Relaxed structures: I4/mmm BaO2(001) on Pmc21 AlInN2(010) [wurtzite (10-10)]

6 cells of BaO2(001) on 5 of AlInN2(010), with [110] along [001]; the film is strained by +2.2% and +0.1% in the plane and −0.2% along its normal. The learned potential PET-MAD placed the film on the substrate, for up to three pairs of terminations. DFT then relaxed up to 6 Å on each side of the interface, with the rest of the substrate held and the rest of the film rigid, and the same atoms of each slab alone.

The interface (40 Al, 36 Ba, 40 In, 80 N and 72 O atoms), relaxed in r2SCAN+rVV10:
268
Lattice="0 5.3682 0 -16.4402 0 0 0 0 56" pbc="T T F"
N -13.153 3.134 7.117
N -9.864 3.134 7.117
N -6.577 3.134 7.117
N -3.288 3.134 7.117
N 0 3.134 7.117
In -13.154 5.17 7.276
In -9.866 5.17 7.276
In -6.578 5.17 7.276
In -3.29 5.17 7.276
In -0.002 5.17 7.276
Al -14.796 2.661 7.9
Al -11.508 2.661 7.9
Al -8.22 2.661 7.9
Al -4.932 2.661 7.9
Al -1.644 2.661 7.9
N -14.798 0.783 8.139
N -11.51 0.783 8.139
N -8.222 0.783 8.139
N -4.934 0.783 8.139
N -1.646 0.783 8.139
N -14.797 3.475 9.665
N -11.509 3.475 9.665
N -8.221 3.475 9.665
N -4.933 3.475 9.665
N -1.645 3.475 9.665
Al -14.796 5.346 9.88
Al -11.508 5.346 9.88
Al -8.22 5.346 9.88
Al -4.932 5.346 9.88
Al -1.644 5.346 9.88
N -13.153 0.509 10.695
N -9.865 0.509 10.695
N -6.577 0.509 10.695
N -3.289 0.509 10.695
N -0.001 0.509 10.695
In -13.153 2.694 10.759
In -9.865 2.694 10.759
In -6.577 2.694 10.759
In -3.289 2.694 10.759
In -0.001 2.694 10.759
In -13.152 5.364 12.79
In -9.864 5.364 12.79
In -6.576 5.364 12.79
In -3.288 5.364 12.79
In 0 5.364 12.79
N -13.152 3.183 12.87
N -9.864 3.183 12.87
N -6.576 3.183 12.87
N -3.288 3.183 12.87
N 0 3.183 12.87
Al -14.796 2.673 13.733
Al -11.508 2.673 13.733
Al -8.22 2.673 13.733
Al -4.932 2.673 13.733
Al -1.644 2.673 13.733
N -14.796 0.796 13.886
N -11.508 0.796 13.886
N -8.22 0.796 13.886
N -4.932 0.796 13.886
N -1.644 0.796 13.886
N -14.796 3.481 15.429
N -11.508 3.481 15.429
N -8.22 3.481 15.429
N -4.932 3.481 15.429
N -1.644 3.481 15.429
Al -14.796 5.357 15.582
Al -11.508 5.357 15.582
Al -8.22 5.357 15.582
Al -4.932 5.357 15.582
Al -1.644 5.357 15.582
N -13.152 0.499 16.445
N -9.864 0.499 16.445
N -6.576 0.499 16.445
N -3.288 0.499 16.445
N 0 0.499 16.445
In -13.152 2.68 16.525
In -9.864 2.68 16.525
In -6.576 2.68 16.525
In -3.288 2.68 16.525
In 0 2.68 16.525
N -13.152 3.183 18.632
N -9.864 3.183 18.632
N -6.576 3.183 18.632
N -3.288 3.183 18.632
N 0 3.183 18.632
In -13.152 5.364 18.552
In -9.864 5.364 18.552
In -6.576 5.364 18.552
In -3.288 5.364 18.552
In 0 5.364 18.552
Al -14.796 2.673 19.495
Al -11.508 2.673 19.495
Al -8.22 2.673 19.495
Al -4.932 2.673 19.495
Al -1.644 2.673 19.495
N -14.796 0.796 19.648
N -11.508 0.796 19.648
N -8.22 0.796 19.648
N -4.932 0.796 19.648
N -1.644 0.796 19.648
N -14.796 3.481 21.192
N -11.508 3.481 21.192
N -8.22 3.481 21.192
N -4.932 3.481 21.192
N -1.644 3.481 21.192
Al -14.796 5.357 21.344
Al -11.508 5.357 21.344
Al -8.22 5.357 21.344
Al -4.932 5.357 21.344
Al -1.644 5.357 21.344
N -13.152 0.499 22.208
N -9.864 0.499 22.208
N -6.576 0.499 22.208
N -3.288 0.499 22.208
N 0 0.499 22.208
In -13.152 2.68 22.287
In -9.864 2.68 22.287
In -6.576 2.68 22.287
In -3.288 2.68 22.287
In 0 2.68 22.287
In -13.127 0.004 24.319
In -9.882 0.01 24.327
In -6.574 0.009 24.332
In -3.268 0.01 24.328
In -0.022 0.004 24.319
N -13.13 3.191 24.386
N -9.884 3.196 24.392
N -6.574 3.188 24.395
N -3.266 3.196 24.392
N -0.018 3.191 24.387
Al -14.794 2.668 25.172
Al -8.242 2.668 25.211
Al -4.906 2.668 25.214
N -14.794 0.802 25.346
Al -11.502 2.664 25.265
Al -1.647 2.664 25.265
N -8.236 0.798 25.391
N -4.913 0.797 25.394
N -11.51 0.791 25.456
N -1.639 0.791 25.456
N -14.793 3.488 26.86
N -8.249 3.48 26.929
N -4.898 3.479 26.933
N -11.51 3.475 27.023
N -1.639 3.475 27.022
Al -14.793 5.359 27.062
Al -8.24 5.362 27.144
Al -4.909 5.362 27.149
Al -11.511 0.004 27.23
Al -1.637 0.004 27.229
In -6.575 2.51 27.738
N -6.576 0.465 27.865
In -16.378 2.545 27.853
In -13.209 2.546 27.859
N -16.379 0.468 27.959
N -13.208 0.468 27.962
N -9.851 0.478 28.019
N -3.296 0.478 28.023
In -9.84 2.579 27.99
In -3.306 2.579 27.994
O -14.786 3.046 29.808
O -9.019 3.107 30.061
O -4.099 3.111 30.075
Ba -14.79 0.338 30.473
O -12.043 0.451 30.542
O -1.087 0.454 30.537
O -6.558 0.443 30.561
Ba -9.28 0.358 30.843
Ba -3.842 0.359 30.86
O -14.779 2.992 31.307
Ba -12.05 3.106 31.321
Ba -6.558 3.101 31.324
Ba -1.068 3.108 31.321
O -9.37 3.023 31.515
O -3.744 3.023 31.527
O -11.832 0.418 32.01
O -1.259 0.417 32.01
O -6.543 0.412 32.052
O -14.774 0.399 33.814
O -9.287 0.398 33.82
O -3.82 0.398 33.82
O -12.068 3.096 33.837
O -6.559 3.096 33.842
O -1.046 3.096 33.837
Ba -1.08 0.408 34.55
Ba -12.029 0.408 34.551
Ba -6.555 0.407 34.559
Ba -14.776 3.084 34.615
Ba -9.282 3.084 34.58
Ba -3.83 3.085 34.58
O -14.774 0.404 35.309
O -9.294 0.404 35.309
O -3.814 0.404 35.309
O -12.034 3.088 35.309
O -6.554 3.088 35.309
O -1.074 3.088 35.309
O -12.033 0.404 37.216
O -6.553 0.404 37.216
O -1.073 0.404 37.216
O -14.773 3.088 37.216
O -9.293 3.088 37.216
O -3.813 3.088 37.216
Ba -14.773 0.405 37.962
Ba -9.293 0.405 37.962
Ba -3.813 0.405 37.962
Ba -12.033 3.089 37.962
Ba -6.553 3.089 37.962
Ba -1.073 3.089 37.962
O -12.034 0.404 38.707
O -6.554 0.404 38.707
O -1.074 0.404 38.707
O -14.774 3.088 38.707
O -9.294 3.088 38.707
O -3.814 3.088 38.707
O -14.773 0.404 40.615
O -9.293 0.404 40.615
O -3.813 0.404 40.615
O -12.033 3.088 40.615
O -6.553 3.088 40.615
O -1.073 3.088 40.615
Ba -12.033 0.405 41.36
Ba -6.553 0.405 41.36
Ba -1.073 0.405 41.36
Ba -14.773 3.089 41.36
Ba -9.293 3.089 41.36
Ba -3.813 3.089 41.36
O -14.774 0.404 42.105
O -9.294 0.404 42.105
O -3.814 0.404 42.105
O -12.034 3.088 42.105
O -6.554 3.088 42.105
O -1.074 3.088 42.105
O -12.033 0.404 44.013
O -6.553 0.404 44.013
O -1.073 0.404 44.013
O -14.773 3.088 44.013
O -9.293 3.088 44.013
O -3.813 3.088 44.013
Ba -14.78 0.401 44.749
Ba -9.3 0.401 44.749
Ba -3.82 0.401 44.749
Ba -12.04 3.085 44.749
Ba -6.56 3.085 44.749
Ba -1.08 3.085 44.749
O -12.041 0.404 45.492
O -6.561 0.404 45.492
O -1.081 0.404 45.492
O -14.781 3.088 45.492
O -9.301 3.088 45.492
O -3.821 3.088 45.492
O -14.778 0.398 47.375
O -9.298 0.398 47.375
O -3.818 0.398 47.375
O -12.038 3.082 47.375
O -6.558 3.082 47.375
O -1.078 3.082 47.375
Ba -12.04 0.394 48.112
Ba -6.559 0.394 48.112
Ba -1.079 0.394 48.112
Ba -14.78 3.078 48.112
Ba -9.3 3.078 48.112
Ba -3.82 3.078 48.112
O -14.781 0.394 48.87
O -9.301 0.394 48.87
O -3.821 0.394 48.87
O -12.041 3.078 48.87
O -6.561 3.078 48.87
O -1.081 3.078 48.87

The strained slab of I4/mmm BaO2(001) alone (36 Ba and 72 O atoms), relaxed in r2SCAN+rVV10:
108
Lattice="0 5.3682 0 -16.4402 0 0 0 0 32" pbc="T T F"
O -12.034 0.407 6.779
O -6.554 0.407 6.779
O -1.074 0.407 6.779
O -14.774 3.091 6.779
O -9.294 3.091 6.779
O -3.814 3.091 6.779
Ba -14.773 0.407 7.551
Ba -9.293 0.407 7.551
Ba -3.813 0.407 7.551
Ba -12.033 3.091 7.551
Ba -6.553 3.091 7.551
Ba -1.073 3.091 7.551
O -12.034 0.408 8.269
O -6.554 0.408 8.269
O -1.074 0.408 8.269
O -14.774 3.092 8.269
O -9.294 3.092 8.269
O -3.814 3.092 8.269
O -14.775 0.411 10.171
O -9.295 0.411 10.171
O -3.815 0.411 10.17
O -12.035 3.095 10.171
O -6.555 3.095 10.171
O -1.075 3.095 10.171
Ba -12.033 0.41 10.908
Ba -6.552 0.41 10.907
Ba -1.072 0.41 10.908
Ba -14.772 3.094 10.907
Ba -9.292 3.094 10.908
Ba -3.812 3.094 10.908
O -14.771 0.411 11.648
O -9.291 0.411 11.648
O -3.811 0.411 11.648
O -12.031 3.095 11.648
O -6.551 3.095 11.648
O -1.071 3.095 11.648
O -12.03 0.411 13.555
O -6.55 0.411 13.555
O -1.07 0.411 13.555
O -14.77 3.095 13.555
O -9.29 3.095 13.555
O -3.81 3.095 13.555
Ba -14.77 0.412 14.301
Ba -9.29 0.412 14.301
Ba -3.81 0.412 14.301
Ba -12.03 3.097 14.301
Ba -6.55 3.097 14.301
Ba -1.07 3.097 14.301
O -12.031 0.411 15.046
O -6.551 0.411 15.046
O -1.071 0.411 15.046
O -14.771 3.095 15.046
O -9.291 3.095 15.046
O -3.811 3.095 15.046
O -14.77 0.411 16.954
O -9.29 0.411 16.954
O -3.81 0.411 16.954
O -12.03 3.095 16.954
O -6.55 3.095 16.954
O -1.07 3.095 16.954
Ba -12.03 0.412 17.699
Ba -6.55 0.412 17.699
Ba -1.07 0.412 17.699
Ba -14.77 3.097 17.699
Ba -9.29 3.097 17.699
Ba -3.81 3.097 17.699
O -14.771 0.411 18.445
O -9.291 0.411 18.445
O -3.811 0.411 18.445
O -12.031 3.095 18.445
O -6.551 3.095 18.445
O -1.071 3.095 18.445
O -12.03 0.411 20.352
O -6.55 0.411 20.352
O -1.07 0.411 20.352
O -14.77 3.095 20.352
O -9.29 3.095 20.352
O -3.81 3.095 20.352
Ba -14.777 0.408 21.088
Ba -9.297 0.408 21.088
Ba -3.817 0.408 21.088
Ba -12.037 3.092 21.088
Ba -6.557 3.092 21.088
Ba -1.077 3.092 21.088
O -12.038 0.412 21.831
O -6.558 0.412 21.831
O -1.078 0.412 21.831
O -14.778 3.096 21.831
O -9.298 3.096 21.831
O -3.818 3.096 21.831
O -14.775 0.406 23.714
O -9.295 0.406 23.714
O -3.815 0.406 23.714
O -12.035 3.09 23.714
O -6.555 3.09 23.714
O -1.075 3.09 23.714
Ba -12.036 0.401 24.451
Ba -6.556 0.401 24.451
Ba -1.076 0.401 24.451
Ba -14.777 3.085 24.451
Ba -9.296 3.085 24.451
Ba -3.816 3.085 24.451
O -14.778 0.402 25.209
O -9.298 0.402 25.209
O -3.818 0.402 25.209
O -12.038 3.086 25.209
O -6.558 3.086 25.209
O -1.078 3.086 25.209
